Relaxed structures from a DFT study of SiCl2N(CH3)2 adsorbed on Si-terminated CoSi2(111)

They can include metastable forms and reference structures, such as a clean host or a free molecule. Learned potentials proposed many of the starting structures, and made any amorphous part.

A slab (C2Cl2Co36H6NSi73), relaxed in rev-vdW-DF2 with the first 54 atoms held:
120
Lattice="11.3475 0 0 -5.6737 9.8272 0 0 0 27.5" pbc="T T F"
Si 0 2.184 6
Si 3.783 2.184 6
Si 7.565 2.184 6
Si -1.891 5.46 6
Si 1.891 5.46 6
Si 5.674 5.46 6
Si -3.782 8.735 6
Si 0 8.735 6
Si 3.783 8.735 6
Co 1.891 1.092 6.772
Co 5.674 1.092 6.772
Co 9.456 1.092 6.772
Co 0 4.368 6.772
Co 3.783 4.368 6.772
Co 7.565 4.368 6.772
Co -1.891 7.643 6.772
Co 1.891 7.643 6.772
Co 5.674 7.643 6.772
Si 0 0 7.544
Si 3.783 0 7.544
Si 7.565 0 7.544
Si -1.891 3.276 7.544
Si 1.891 3.276 7.544
Si 5.674 3.276 7.544
Si -3.783 6.552 7.544
Si 0 6.552 7.544
Si 3.783 6.552 7.544
Si 1.891 1.092 9.088
Si 5.674 1.092 9.088
Si 9.456 1.092 9.088
Si 0 4.368 9.088
Si 3.783 4.368 9.088
Si 7.565 4.368 9.088
Si -1.891 7.643 9.088
Si 1.891 7.643 9.088
Si 5.674 7.643 9.088
Co 0 0 9.861
Co 3.783 0 9.861
Co 7.565 0 9.861
Co -1.891 3.276 9.861
Co 1.891 3.276 9.861
Co 5.674 3.276 9.861
Co -3.783 6.552 9.861
Co 0 6.552 9.861
Co 3.783 6.552 9.861
Si 0 2.184 10.633
Si 3.783 2.184 10.633
Si 7.565 2.184 10.633
Si -1.891 5.46 10.633
Si 1.891 5.46 10.633
Si 5.674 5.46 10.633
Si -3.782 8.735 10.633
Si 0 8.735 10.633
Si 3.783 8.735 10.633
Si -1.867 3.261 12.186
Si 1.922 3.262 12.19
Si 5.698 3.258 12.186
Si 0.048 6.531 12.195
Si 3.812 6.53 12.192
Si 7.577 6.521 12.197
Si -5.646 9.808 12.188
Si -1.86 9.824 12.196
Si 1.919 9.809 12.187
Co 0.02 2.169 12.924
Co 7.587 2.166 12.929
Co -1.858 5.448 12.923
Co -3.756 8.713 12.929
Co 0.031 8.721 12.933
Co 3.809 8.719 12.929
Co 3.807 2.189 12.961
Co 1.938 5.436 12.959
Co 5.676 5.428 12.969
Si 1.91 1.08 13.685
Si 5.696 1.086 13.71
Si 9.474 1.076 13.696
Si 0.025 4.354 13.703
Si 7.586 4.351 13.687
Si -1.866 7.632 13.698
Si 1.917 7.63 13.713
Si 5.691 7.624 13.707
Si 3.804 4.349 13.803
Si -0.008 2.16 15.224
Si 7.601 2.165 15.241
Si -1.859 5.452 15.231
Si -3.766 8.719 15.242
Si 0.031 8.735 15.247
Si 3.804 8.734 15.237
Si 3.808 2.183 15.286
Si 1.925 5.445 15.273
Si 5.671 5.413 15.302
Co 1.898 1.079 15.971
Co 5.697 1.104 16.013
Co 9.474 1.075 16.005
Co 0.019 4.36 16.007
Co 7.6 4.357 15.97
Co -1.86 7.639 16
Co 1.913 7.628 16.019
Co 5.686 7.619 16.007
Co 3.791 4.328 16.275
Si 1.825 3.227 16.641
Si -3.749 6.55 16.63
Si -1.876 3.265 16.681
Si 0.01 6.545 16.691
Si 3.796 6.596 16.689
Si -5.659 9.811 16.689
Si -1.877 9.82 16.656
Si 1.906 9.818 16.691
Si 5.794 3.254 16.809
Si 3.835 4.052 18.485
N 5.613 3.477 18.791
H 6.282 5.505 18.85
H 5.287 1.397 19.121
H 7.53 4.28 19.208
C 6.475 4.551 19.356
H 6.939 1.98 19.462
C 5.868 2.221 19.546
Cl 2.754 2.556 19.521
Cl 3.527 5.663 19.804
H 6.253 4.666 20.427
H 5.601 2.362 20.604

A slab (C2Cl2Co36H6NSi73), relaxed in rev-vdW-DF2 with the first 54 atoms held:
120
Lattice="11.3475 0 0 -5.6737 9.8272 0 0 0 27.5" pbc="T T F"
Si 0 2.184 6
Si 3.783 2.184 6
Si 7.565 2.184 6
Si -1.891 5.46 6
Si 1.891 5.46 6
Si 5.674 5.46 6
Si -3.782 8.735 6
Si 0 8.735 6
Si 3.783 8.735 6
Co 1.891 1.092 6.772
Co 5.674 1.092 6.772
Co 9.456 1.092 6.772
Co 0 4.368 6.772
Co 3.783 4.368 6.772
Co 7.565 4.368 6.772
Co -1.891 7.643 6.772
Co 1.891 7.643 6.772
Co 5.674 7.643 6.772
Si 0 0 7.544
Si 3.783 0 7.544
Si 7.565 0 7.544
Si -1.891 3.276 7.544
Si 1.891 3.276 7.544
Si 5.674 3.276 7.544
Si -3.783 6.552 7.544
Si 0 6.552 7.544
Si 3.783 6.552 7.544
Si 1.891 1.092 9.088
Si 5.674 1.092 9.088
Si 9.456 1.092 9.088
Si 0 4.368 9.088
Si 3.783 4.368 9.088
Si 7.565 4.368 9.088
Si -1.891 7.643 9.088
Si 1.891 7.643 9.088
Si 5.674 7.643 9.088
Co 0 0 9.861
Co 3.783 0 9.861
Co 7.565 0 9.861
Co -1.891 3.276 9.861
Co 1.891 3.276 9.861
Co 5.674 3.276 9.861
Co -3.783 6.552 9.861
Co 0 6.552 9.861
Co 3.783 6.552 9.861
Si 0 2.184 10.633
Si 3.783 2.184 10.633
Si 7.565 2.184 10.633
Si -1.891 5.46 10.633
Si 1.891 5.46 10.633
Si 5.674 5.46 10.633
Si -3.782 8.735 10.633
Si 0 8.735 10.633
Si 3.783 8.735 10.633
Si -1.845 3.251 12.197
Si 1.921 3.254 12.187
Si 5.69 3.253 12.196
Si 0.029 6.528 12.186
Si 3.812 6.533 12.187
Si -3.76 6.555 12.194
Si -5.643 9.814 12.193
Si -1.865 9.809 12.191
Si 1.922 9.81 12.188
Co 7.597 2.169 12.93
Co -1.871 5.447 12.922
Co 1.922 5.441 12.93
Co 5.698 5.446 12.932
Co 0.029 8.711 12.923
Co 3.81 8.719 12.93
Co 0.049 2.157 12.97
Co 3.791 2.156 12.961
Co -3.76 8.745 12.958
Si 5.694 1.075 13.686
Si 9.485 1.077 13.709
Si 0.024 4.356 13.686
Si 3.799 4.351 13.71
Si 7.583 4.357 13.697
Si -1.871 7.635 13.703
Si 1.917 7.628 13.697
Si 5.695 7.634 13.713
Si 1.916 1.084 13.804
Si 7.589 2.17 15.241
Si -1.883 5.457 15.23
Si 1.907 5.466 15.244
Si 5.675 5.452 15.246
Si 0.042 8.706 15.223
Si 3.791 8.719 15.238
Si 0.058 2.172 15.302
Si 3.789 2.173 15.285
Si -3.77 8.74 15.273
Co 5.697 1.073 15.972
Co 9.487 1.083 16.01
Co 0.007 4.373 15.968
Co 3.776 4.351 16.013
Co 7.569 4.366 15.998
Co -1.879 7.633 16.006
Co 1.912 7.639 16.005
Co 5.692 7.639 16.019
Co 1.936 1.092 16.277
Si 9.449 3.282 16.632
Si -1.807 9.768 16.641
Si 5.685 3.271 16.656
Si -3.771 6.54 16.689
Si 0.012 6.548 16.682
Si 3.795 6.545 16.691
Si 1.908 9.825 16.692
Si 5.642 9.791 16.69
Si 1.862 3.369 16.809
Si 2.15 1.28 18.486
H -0.334 2.668 18.849
N 1.757 3.107 18.791
H 3.72 3.866 19.124
H 0.1 4.363 19.206
C 0.394 3.314 19.355
Cl 3.987 1.096 19.52
C 2.715 3.957 19.547
H 2.388 5.006 19.46
Cl 0.91 0.207 19.806
H 0.406 3.066 20.426
H 2.724 3.658 20.605
